Relaxed structures: In0.75Ga0.25As0.4375P0.5625/In0.5Al0.5As0.5P0.5 on InP(001)

Each layer is strained to the substrate's lattice, and an alloy is one quasirandom cell.

A superlattice of the two layers (Al12As23Ga6In30P25), relaxed in r2SCAN:
96
Lattice="8.3226 0 0 0 8.3226 0 0 0 34.4139" pbc="T T T"
In 8.271 4.185 0.743
In 8.294 8.311 0.705
In 4.19 0.037 0.775
In 4.212 4.125 0.809
As 2.065 4.21 2.288
P 6.257 4.248 2.295
As 6.271 8.249 2.348
As 2.053 8.273 2.307
In 6.278 2.157 3.749
Ga 2.106 6.224 3.688
Ga 6.218 6.172 3.677
In 2.033 2.095 3.836
P 4.17 6.219 4.955
As 8.314 6.136 5.065
P 4.191 2.091 5.174
P 8.278 2.197 5.315
In 4.229 8.257 6.505
In 4.176 4.215 6.554
Ga 8.299 4.188 6.624
In 8.254 8.298 6.583
P 1.995 4.175 7.916
As 2.104 0.003 8.008
P 6.317 4.269 8.005
P 6.217 8.215 8.094
In 6.226 2.1 9.434
Ga 6.219 6.222 9.403
In 2.101 2.159 9.478
In 2.102 6.179 9.461
P 4.281 6.209 10.796
P 4.178 2.106 10.948
As 8.207 6.225 10.855
As 8.312 2.098 11.024
In 4.187 8.267 12.325
In 4.236 4.213 12.377
In 8.252 4.231 12.531
In 8.314 8.255 12.483
As 2.136 4.281 13.94
P 6.184 4.262 13.998
As 2.136 8.2 13.98
As 6.199 8.222 13.997
In 2.121 2.101 15.395
In 6.201 2.126 15.392
Ga 2.173 6.213 15.442
Ga 6.162 6.188 15.384
As 8.298 6.138 16.695
P 8.317 2.179 16.791
P 4.198 6.223 16.808
P 4.167 2.082 16.919
In 8.291 0.022 18.142
Al 8.262 4.121 18.13
Al 4.217 4.161 18.128
Al 4.19 8.307 18.102
As 2.078 4.172 19.386
P 6.237 4.068 19.456
As 2.197 8.312 19.513
As 6.119 0.089 19.608
Al 6.208 2.173 20.947
In 2.126 2.125 21.01
In 2.082 6.2 21.023
In 6.237 6.154 20.959
P 8.196 2.102 22.276
P 4.3 2.22 22.407
P 8.301 6.228 22.43
As 4.181 6.125 22.572
In 8.233 0.045 23.801
In 8.28 4.118 23.849
In 4.243 0.099 23.862
Al 4.202 4.071 23.906
P 2.176 4.027 25.181
As 2.058 0.119 25.302
P 6.143 4.142 25.305
P 6.259 0.016 25.42
Al 6.259 2.116 26.616
Al 2.06 2.168 26.646
In 2.124 6.154 26.626
Al 6.212 6.208 26.584
P 8.306 2.224 27.869
As 4.175 2.098 27.987
As 8.203 6.113 28
As 4.296 6.226 28.127
In 8.288 0.091 29.293
Al 4.2 0.048 29.385
Al 4.252 4.109 29.432
Al 8.232 4.068 29.374
As 2.065 4.123 30.625
As 2.156 0.031 30.721
As 6.169 0.144 30.84
P 6.258 4.011 30.778
In 2.044 6.208 32.189
In 6.267 6.189 32.155
In 2.09 2.112 32.3
Al 6.237 2.136 32.291
P 4.275 2.106 33.676
P 8.213 2.1 33.657
As 4.165 6.225 33.691
P 8.307 6.233 33.656
